Relaxed structures: ZrTiAg

The outermost plane of Ag on both faces of a (100) film of ZrTiAg was replaced by Li, Cu or Hg. The film has 18 atoms in its cell. They relaxed, at the in-plane lattice that an earlier step gave it.

A (100) film of ZrTiAg, about 9 Å thick, relaxed in PBEsol:
18
Lattice="11.6591 0 0 0 3.0902 0 0 0 20.7169" pbc="T T F"
Ag 9.401 1.545 6.382
Zr 6.194 1.545 6.612
Ti 1.678 1.545 6.684
Ag 3.838 0 7.79
Zr 11.352 0 8.036
Ti 7.967 0 8.18
Ti 1.841 1.545 9.36
Zr 5.881 1.545 9.577
Ag 9.476 1.545 9.952
Ag 3.646 0 10.765
Zr 0.051 0 11.14
Ti 7.67 0 11.357
Ti 2.138 1.545 12.537
Zr 5.523 1.545 12.681
Ag 9.667 1.545 12.927
Ti 7.507 0 14.033
Zr 0.365 0 14.105
Ag 3.572 0 14.335

A (100) film of ZrTiAg, about 9 Å thick, relaxed in r2SCAN:
18
Lattice="11.6591 0 0 0 3.0902 0 0 0 20.7169" pbc="T T F"
Ag 9.406 1.545 6.276
Zr 6.178 1.545 6.53
Ti 1.693 1.545 6.598
Ag 3.826 0 7.735
Zr 11.367 0 7.981
Ti 7.969 0 8.119
Ti 1.837 1.545 9.356
Zr 5.884 1.545 9.562
Ag 9.468 1.545 9.932
Ag 3.639 0 10.785
Zr 0.054 0 11.155
Ti 7.667 0 11.361
Ti 2.139 1.545 12.598
Zr 5.538 1.545 12.736
Ag 9.655 1.545 12.982
Ti 7.523 0 14.119
Zr 0.349 0 14.187
Ag 3.576 0 14.441

A (100) film of ZrTiAg, about 9 Å thick, with Li for the outermost Ag, spin-polarized, relaxed in PBEsol:
18
Lattice="11.6591 0 0 0 3.0902 0 0 0 20.954" pbc="T T F"
Li 9.482 1.545 6.052
Ti 1.63 1.545 6.837
Zr 6.157 1.545 6.754
Ag 3.849 0 7.907
Zr 11.293 0 8.24
Ti 7.995 0 8.28
Ti 1.858 1.545 9.408
Zr 5.924 1.545 9.7
Ag 9.44 1.545 10.085
Ag 3.611 0 10.869
Zr 0.095 0 11.254
Ti 7.688 0 11.546
Ti 2.166 1.545 12.674
Zr 5.463 1.545 12.714
Ag 9.678 1.545 13.047
Ti 7.459 0 14.117
Zr 0.327 0 14.2
Li 3.652 0 14.902

A (100) film of ZrTiAg, about 9 Å thick, with Li for the outermost Ag, spin-polarized, relaxed in r2SCAN (doubtful):
18
Lattice="11.6591 0 0 0 3.0902 0 0 0 20.954" pbc="T T F"
Li 9.506 1.545 5.951
Ti 1.649 1.545 6.731
Zr 6.174 1.545 6.672
Ag 3.864 0 7.842
Zr 11.256 0 8.193
Ti 8.009 0 8.254
Ti 1.841 1.545 9.36
Zr 5.92 1.545 9.69
Ag 9.409 1.545 10.104
Ag 3.579 0 10.85
Zr 0.09 0 11.264
Ti 7.671 0 11.595
Ti 2.18 1.545 12.7
Zr 5.427 1.545 12.761
Ag 9.694 1.545 13.112
Ti 7.479 0 14.223
Zr 0.344 0 14.282
Li 3.676 0 15.003

A (100) film of ZrTiAg, about 9 Å thick, with Cu for the outermost Ag, spin-polarized, relaxed in PBEsol:
18
Lattice="11.6591 0 0 0 3.0902 0 0 0 20.954" pbc="T T F"
Ti 1.664 1.545 6.821
Zr 6.28 1.545 6.756
Cu 9.304 1.545 6.768
Ag 3.906 0 7.876
Zr 11.263 0 8.156
Ti 8.008 0 8.351
Ti 1.844 1.545 9.369
Zr 5.905 1.545 9.726
Ag 9.453 1.545 10.141
Ag 3.623 0 10.813
Zr 0.076 0 11.229
Ti 7.673 0 11.585
Ti 2.179 1.545 12.604
Zr 5.434 1.545 12.798
Ag 9.735 1.545 13.079
Ti 7.494 0 14.133
Zr 0.451 0 14.198
Cu 3.475 0 14.186

A (100) film of ZrTiAg, about 9 Å thick, with Cu for the outermost Ag, spin-polarized, relaxed in r2SCAN (doubtful):
18
Lattice="11.6591 0 0 0 3.0902 0 0 0 20.954" pbc="T T F"
Ti 1.684 1.545 6.726
Zr 6.288 1.545 6.679
Cu 9.296 1.545 6.673
Ag 3.926 0 7.812
Zr 11.23 0 8.122
Ti 8.022 0 8.308
Ti 1.841 1.545 9.313
Zr 5.916 1.545 9.719
Ag 9.424 1.545 10.152
Ag 3.595 0 10.802
Zr 0.086 0 11.235
Ti 7.67 0 11.641
Ti 2.193 1.545 12.646
Zr 5.4 1.545 12.832
Ag 9.756 1.545 13.142
Ti 7.513 0 14.228
Zr 0.458 0 14.275
Cu 3.467 0 14.281

A (100) film of ZrTiAg, about 9 Å thick, with Hg for the outermost Ag, spin-polarized, relaxed in PBEsol:
18
Lattice="11.6591 0 0 0 3.0902 0 0 0 20.954" pbc="T T F"
Hg 9.402 1.545 6.432
Zr 6.152 1.545 6.734
Ti 1.709 1.545 6.814
Ag 3.87 0 7.931
Zr 11.369 0 8.153
Ti 7.916 0 8.28
Ti 1.877 1.545 9.445
Zr 5.88 1.545 9.732
Ag 9.453 1.545 10.027
Ag 3.623 0 10.927
Zr 0.051 0 11.222
Ti 7.707 0 11.509
Ti 2.086 1.545 12.674
Zr 5.54 1.545 12.801
Ag 9.699 1.545 13.023
Ti 7.539 0 14.14
Zr 0.322 0 14.22
Hg 3.572 0 14.522

A (100) film of ZrTiAg, about 9 Å thick, with Hg for the outermost Ag, spin-polarized, relaxed in r2SCAN (doubtful):
18
Lattice="11.6591 0 0 0 3.0902 0 0 0 20.954" pbc="T T F"
Hg 9.399 1.545 6.324
Ti 1.716 1.545 6.714
Zr 6.168 1.545 6.653
Ag 3.902 0 7.856
Zr 11.305 0 8.142
Ti 7.942 0 8.242
Ti 1.874 1.545 9.354
Zr 5.909 1.545 9.726
Ag 9.414 1.545 10.058
Ag 3.584 0 10.896
Zr 0.079 0 11.228
Ti 7.704 0 11.6
Ti 2.112 1.545 12.712
Zr 5.476 1.545 12.812
Ag 9.731 1.545 13.098
Ti 7.545 0 14.24
Zr 0.338 0 14.301
Hg 3.569 0 14.63
